Relaxed structures from a DFT study of the reaction SiH3CH3(g) → SiH2CH3* + H* (dissociative adsorption) at neighbouring atoms of two dimers in one row (bare Si and bare Si) on otherwise H-covered Si(001)-2×1

They can include metastable forms and reference structures, such as a clean host or a free molecule. Learned potentials proposed many of the starting structures, and made any amorphous part.

A slab (CH52Si113), relaxed in r2SCAN+rVV10 with the first 64 atoms held:
166
Lattice="15.3748 0 0 0 15.3748 0 0 0 25" pbc="T T F"
H 1.922 0.789 6
H 5.766 0.789 6
H 9.609 0.789 6
H 13.453 0.789 6
H 1.922 3.055 6
H 5.766 3.055 6
H 9.609 3.055 6
H 13.453 3.055 6
H 1.922 4.633 6
H 5.766 4.633 6
H 9.609 4.633 6
H 13.453 4.633 6
H 1.922 6.899 6
H 5.766 6.899 6
H 9.609 6.899 6
H 13.453 6.899 6
H 1.922 8.476 6
H 5.766 8.476 6
H 9.609 8.476 6
H 13.453 8.476 6
H 1.922 10.742 6
H 5.766 10.742 6
H 9.609 10.742 6
H 13.453 10.742 6
H 1.922 12.32 6
H 5.766 12.32 6
H 9.609 12.32 6
H 13.453 12.32 6
H 1.922 14.586 6
H 5.766 14.586 6
H 9.609 14.586 6
H 13.453 14.586 6
Si 1.922 1.922 6.968
Si 5.766 1.922 6.968
Si 9.609 1.922 6.968
Si 13.453 1.922 6.968
Si 1.922 5.766 6.968
Si 5.766 5.766 6.968
Si 9.609 5.766 6.968
Si 13.453 5.766 6.968
Si 1.922 9.609 6.968
Si 5.766 9.609 6.968
Si 9.609 9.609 6.968
Si 13.453 9.609 6.968
Si 1.922 13.453 6.968
Si 5.766 13.453 6.968
Si 9.609 13.453 6.968
Si 13.453 13.453 6.968
Si 0 1.922 8.327
Si 3.844 1.922 8.327
Si 7.687 1.922 8.327
Si 11.531 1.922 8.327
Si 0 5.766 8.327
Si 3.844 5.766 8.327
Si 7.687 5.766 8.327
Si 11.531 5.766 8.327
Si 0 9.609 8.327
Si 3.844 9.609 8.327
Si 7.687 9.609 8.327
Si 11.531 9.609 8.327
Si 0 13.453 8.327
Si 3.844 13.453 8.327
Si 7.687 13.453 8.327
Si 11.531 13.453 8.327
Si 3.882 -0.001 9.688
Si 7.657 0.001 9.686
Si 11.564 0.001 9.684
Si 15.34 -0.001 9.686
Si 3.871 3.842 9.679
Si 7.652 3.844 9.68
Si 11.566 3.844 9.682
Si 15.342 3.843 9.681
Si 3.878 7.689 9.685
Si 7.657 7.688 9.683
Si 11.569 7.687 9.68
Si 15.343 7.688 9.684
Si 3.875 11.532 9.683
Si 7.652 11.53 9.687
Si 11.557 11.528 9.689
Si 15.338 11.532 9.685
Si 1.92 3.84 10.957
Si 9.607 3.83 10.951
Si 1.923 7.691 10.958
Si 9.615 7.697 10.953
Si 1.92 11.534 10.957
Si 9.603 11.535 10.968
Si 1.923 15.372 10.957
Si 9.611 15.365 10.959
Si 5.759 3.834 11.116
Si 13.454 3.837 11.123
Si 5.771 7.702 11.126
Si 13.454 7.695 11.127
Si 5.76 11.543 11.126
Si 13.45 11.537 11.127
Si 5.771 15.365 11.134
Si 13.45 15.367 11.129
Si 1.921 1.919 12.273
Si 9.608 1.915 12.274
Si 1.919 5.765 12.269
Si 9.627 5.766 12.252
Si 1.921 9.613 12.275
Si 9.607 9.605 12.291
Si 1.922 13.452 12.278
Si 9.592 13.453 12.287
Si 5.766 1.92 12.526
Si 13.45 1.917 12.527
Si 5.74 5.764 12.499
Si 13.464 5.764 12.514
Si 5.774 9.624 12.529
Si 13.447 9.618 12.531
Si 5.795 13.45 12.549
Si 13.433 13.45 12.541
Si 7.773 5.72 13.719
Si 0.107 1.918 13.766
Si 3.735 1.917 13.766
Si 7.795 1.907 13.768
Si 11.419 1.907 13.769
Si 0.111 5.764 13.767
Si 3.728 5.761 13.765
Si 11.436 5.751 13.753
Si 0.107 9.616 13.767
Si 3.739 9.619 13.766
Si 11.421 9.666 13.782
Si 7.788 9.798 13.794
Si 7.817 13.368 13.807
Si 11.398 13.429 13.782
Si 0.102 13.452 13.765
Si 3.744 13.452 13.763
Si 8.476 7.743 14.663
Si 10.858 7.698 14.939
Si 0.716 3.84 14.985
Si 3.124 3.839 14.984
Si 8.418 3.835 14.983
Si 10.824 3.838 14.981
Si 0.715 7.69 14.98
Si 3.123 7.69 14.973
Si 0.717 11.535 14.989
Si 3.125 11.538 14.989
Si 10.696 11.543 15.024
Si 8.386 15.344 14.977
Si 0.718 15.371 14.986
Si 3.126 15.369 14.985
Si 10.796 15.362 14.986
Si 8.269 11.57 15.313
H 7.841 7.487 16.273
H 0.184 0.001 16.38
H 3.66 0.001 16.38
H 7.866 0.007 16.377
H 11.334 0.006 16.379
H 0.182 3.844 16.38
H 3.661 3.848 16.379
H 7.87 3.881 16.372
H 11.349 3.859 16.38
H 0.191 7.685 16.379
H 3.651 7.678 16.372
H 11.208 7.661 16.392
H 0.181 11.531 16.383
H 3.662 11.531 16.384
H 11.382 11.529 16.355
H 5.926 9.66 16.801
H 9.029 9.325 17.359
Si 7.897 8.401 17.552
C 6.227 9.17 17.727
H 5.476 8.429 18.003
H 6.266 9.938 18.504
H 8.219 7.366 18.562

A slab (CH52Si113), relaxed in r2SCAN+rVV10 with the first 64 atoms held:
166
Lattice="15.3748 0 0 0 15.3748 0 0 0 25" pbc="T T F"
H 1.922 0.789 6
H 5.766 0.789 6
H 9.609 0.789 6
H 13.453 0.789 6
H 1.922 3.055 6
H 5.766 3.055 6
H 9.609 3.055 6
H 13.453 3.055 6
H 1.922 4.633 6
H 5.766 4.633 6
H 9.609 4.633 6
H 13.453 4.633 6
H 1.922 6.899 6
H 5.766 6.899 6
H 9.609 6.899 6
H 13.453 6.899 6
H 1.922 8.476 6
H 5.766 8.476 6
H 9.609 8.476 6
H 13.453 8.476 6
H 1.922 10.742 6
H 5.766 10.742 6
H 9.609 10.742 6
H 13.453 10.742 6
H 1.922 12.32 6
H 5.766 12.32 6
H 9.609 12.32 6
H 13.453 12.32 6
H 1.922 14.586 6
H 5.766 14.586 6
H 9.609 14.586 6
H 13.453 14.586 6
Si 1.922 1.922 6.968
Si 5.766 1.922 6.968
Si 9.609 1.922 6.968
Si 13.453 1.922 6.968
Si 1.922 5.766 6.968
Si 5.766 5.766 6.968
Si 9.609 5.766 6.968
Si 13.453 5.766 6.968
Si 1.922 9.609 6.968
Si 5.766 9.609 6.968
Si 9.609 9.609 6.968
Si 13.453 9.609 6.968
Si 1.922 13.453 6.968
Si 5.766 13.453 6.968
Si 9.609 13.453 6.968
Si 13.453 13.453 6.968
Si 0 1.922 8.327
Si 3.844 1.922 8.327
Si 7.687 1.922 8.327
Si 11.531 1.922 8.327
Si 0 5.766 8.327
Si 3.844 5.766 8.327
Si 7.687 5.766 8.327
Si 11.531 5.766 8.327
Si 0 9.609 8.327
Si 3.844 9.609 8.327
Si 7.687 9.609 8.327
Si 11.531 9.609 8.327
Si 0 13.453 8.327
Si 3.844 13.453 8.327
Si 7.687 13.453 8.327
Si 11.531 13.453 8.327
Si 3.87 0.001 9.679
Si 7.651 0 9.681
Si 11.564 -0.001 9.683
Si 15.341 0 9.682
Si 3.882 3.845 9.688
Si 7.657 3.843 9.687
Si 11.563 3.843 9.685
Si 15.34 3.844 9.686
Si 3.875 7.686 9.682
Si 7.652 7.688 9.686
Si 11.559 7.689 9.688
Si 15.34 7.687 9.685
Si 3.878 11.529 9.684
Si 7.658 11.531 9.683
Si 11.57 11.532 9.68
Si 15.343 11.53 9.684
Si 1.919 0.003 10.958
Si 9.606 0.011 10.955
Si 1.923 3.847 10.957
Si 9.61 3.854 10.962
Si 1.921 7.685 10.957
Si 9.605 7.681 10.965
Si 1.923 11.528 10.959
Si 9.617 11.522 10.951
Si 5.758 0.01 11.116
Si 13.453 0.005 11.125
Si 5.772 3.855 11.135
Si 13.45 3.85 11.129
Si 5.759 7.675 11.124
Si 13.451 7.681 11.127
Si 5.77 11.517 11.125
Si 13.454 11.524 11.126
Si 1.92 1.925 12.274
Si 9.607 1.929 12.275
Si 1.923 5.766 12.278
Si 9.59 5.767 12.291
Si 1.924 9.606 12.275
Si 9.614 9.611 12.281
Si 9.623 13.449 12.257
Si 1.919 13.453 12.27
Si 5.765 1.925 12.527
Si 13.45 1.926 12.528
Si 13.434 5.768 12.54
Si 5.772 9.594 12.525
Si 13.45 9.601 12.529
Si 5.739 13.455 12.499
Si 13.462 13.452 12.518
Si 5.795 5.771 12.551
Si 7.768 13.498 13.726
Si 0.107 1.926 13.767
Si 3.734 1.926 13.766
Si 7.794 1.938 13.77
Si 11.418 1.935 13.769
Si 0.103 5.767 13.765
Si 3.744 5.768 13.763
Si 11.399 5.788 13.781
Si 7.816 5.856 13.815
Si 7.793 9.425 13.773
Si 0.109 9.603 13.767
Si 3.74 9.6 13.768
Si 11.424 9.552 13.776
Si 0.111 13.453 13.768
Si 3.728 13.455 13.768
Si 11.433 13.463 13.76
Si 8.468 11.471 14.659
Si 10.851 11.512 14.941
Si 0.716 0.003 14.985
Si 3.124 0.005 14.985
Si 8.415 0.01 14.985
Si 10.821 0.005 14.984
Si 0.718 3.848 14.986
Si 3.127 3.849 14.985
Si 8.386 3.877 14.98
Si 10.797 3.856 14.987
Si 0.718 7.684 14.989
Si 3.127 7.682 14.99
Si 10.701 7.678 15.02
Si 0.717 11.527 14.982
Si 3.125 11.526 14.979
Si 8.275 7.669 15.305
H 8.007 11.605 16.333
H 0.184 3.843 16.381
H 3.66 3.843 16.38
H 7.868 3.836 16.381
H 11.335 3.839 16.38
H 0.182 7.688 16.383
H 3.662 7.689 16.385
H 11.385 7.695 16.352
H 0.19 11.531 16.38
H 3.654 11.538 16.378
H 11.201 11.537 16.394
H 7.868 15.34 16.375
H 0.183 15.373 16.381
H 3.66 15.373 16.38
H 11.347 15.364 16.382
H 6.12 10.116 16.663
Si 7.165 10.836 17.416
H 9.348 9.853 17.994
H 6.595 12.005 18.127
H 8.029 8.772 18.4
C 8.345 9.816 18.42
H 8.393 10.175 19.449

A slab (CH52Si113), relaxed in r2SCAN+rVV10 with the first 64 atoms held:
166
Lattice="15.3748 0 0 0 15.3748 0 0 0 25" pbc="T T F"
H 1.922 0.789 6
H 5.766 0.789 6
H 9.609 0.789 6
H 13.453 0.789 6
H 1.922 3.055 6
H 5.766 3.055 6
H 9.609 3.055 6
H 13.453 3.055 6
H 1.922 4.633 6
H 5.766 4.633 6
H 9.609 4.633 6
H 13.453 4.633 6
H 1.922 6.899 6
H 5.766 6.899 6
H 9.609 6.899 6
H 13.453 6.899 6
H 1.922 8.476 6
H 5.766 8.476 6
H 9.609 8.476 6
H 13.453 8.476 6
H 1.922 10.742 6
H 5.766 10.742 6
H 9.609 10.742 6
H 13.453 10.742 6
H 1.922 12.32 6
H 5.766 12.32 6
H 9.609 12.32 6
H 13.453 12.32 6
H 1.922 14.586 6
H 5.766 14.586 6
H 9.609 14.586 6
H 13.453 14.586 6
Si 1.922 1.922 6.968
Si 5.766 1.922 6.968
Si 9.609 1.922 6.968
Si 13.453 1.922 6.968
Si 1.922 5.766 6.968
Si 5.766 5.766 6.968
Si 9.609 5.766 6.968
Si 13.453 5.766 6.968
Si 1.922 9.609 6.968
Si 5.766 9.609 6.968
Si 9.609 9.609 6.968
Si 13.453 9.609 6.968
Si 1.922 13.453 6.968
Si 5.766 13.453 6.968
Si 9.609 13.453 6.968
Si 13.453 13.453 6.968
Si 0 1.922 8.327
Si 3.844 1.922 8.327
Si 7.687 1.922 8.327
Si 11.531 1.922 8.327
Si 0 5.766 8.327
Si 3.844 5.766 8.327
Si 7.687 5.766 8.327
Si 11.531 5.766 8.327
Si 0 9.609 8.327
Si 3.844 9.609 8.327
Si 7.687 9.609 8.327
Si 11.531 9.609 8.327
Si 0 13.453 8.327
Si 3.844 13.453 8.327
Si 7.687 13.453 8.327
Si 11.531 13.453 8.327
Si 3.876 0 9.683
Si 7.655 0 9.683
Si 11.567 0.001 9.681
Si 15.343 0 9.683
Si 3.875 3.843 9.683
Si 7.654 3.844 9.684
Si 11.565 3.844 9.682
Si 15.342 3.843 9.683
Si 3.875 7.687 9.683
Si 7.656 7.688 9.686
Si 11.562 7.688 9.686
Si 15.342 7.687 9.684
Si 3.875 11.531 9.683
Si 7.655 11.53 9.686
Si 11.561 11.53 9.686
Si 15.342 11.531 9.684
Si 1.922 0 10.958
Si 9.612 0.003 10.953
Si 1.922 3.844 10.959
Si 9.61 3.841 10.955
Si 1.921 7.688 10.959
Si 9.608 7.691 10.965
Si 1.921 11.53 10.959
Si 9.607 11.529 10.966
Si 5.764 0.002 11.123
Si 13.454 0.001 11.123
Si 5.764 3.842 11.124
Si 13.454 3.843 11.124
Si 5.764 7.687 11.125
Si 13.453 7.687 11.125
Si 5.763 11.531 11.124
Si 13.453 11.532 11.125
Si 1.922 1.922 12.274
Si 9.61 1.921 12.272
Si 1.921 5.766 12.275
Si 9.613 5.766 12.271
Si 1.923 9.609 12.276
Si 9.617 9.61 12.295
Si 1.921 13.453 12.273
Si 9.614 13.456 12.27
Si 5.765 1.922 12.527
Si 13.453 1.922 12.526
Si 5.758 5.765 12.524
Si 13.454 5.764 12.525
Si 5.752 9.609 12.525
Si 13.457 9.609 12.526
Si 5.759 13.454 12.522
Si 13.454 13.456 12.524
Si 0.109 1.922 13.767
Si 3.734 1.922 13.768
Si 7.797 1.922 13.765
Si 11.421 1.922 13.766
Si 0.108 5.765 13.767
Si 3.732 5.766 13.771
Si 7.788 5.754 13.756
Si 11.425 5.763 13.765
Si 0.109 9.609 13.767
Si 3.731 9.608 13.777
Si 7.771 9.611 13.773
Si 11.438 9.61 13.778
Si 0.108 13.454 13.766
Si 3.733 13.454 13.768
Si 7.79 13.464 13.753
Si 11.425 13.456 13.765
Si 8.421 7.684 14.921
Si 8.421 11.537 14.921
Si 0.717 0 14.987
Si 3.125 0 14.987
Si 8.404 0.002 14.984
Si 10.812 0 14.986
Si 0.716 3.843 14.987
Si 3.125 3.843 14.988
Si 8.404 3.841 14.985
Si 10.812 3.843 14.986
Si 0.714 7.686 14.986
Si 3.121 7.686 14.994
Si 10.82 7.685 14.984
Si 0.714 11.532 14.985
Si 3.121 11.533 14.987
Si 10.818 11.535 14.983
H 5.884 9.596 16.221
H 0.182 -0.001 16.381
H 3.661 -0.002 16.381
H 11.346 0.001 16.38
H 0.181 3.843 16.381
H 3.66 3.842 16.382
H 7.865 3.847 16.378
H 11.346 3.844 16.38
H 0.177 7.686 16.38
H 3.646 7.683 16.391
H 11.338 7.675 16.384
H 0.179 11.532 16.379
H 3.648 11.538 16.384
H 11.336 11.545 16.383
H 7.865 15.37 16.377
H 8.042 9.582 17.288
Si 6.578 9.716 17.534
H 6.449 12.181 17.707
H 6.145 8.578 18.386
C 6.175 11.345 18.353
H 5.108 11.418 18.568
H 6.718 11.449 19.293
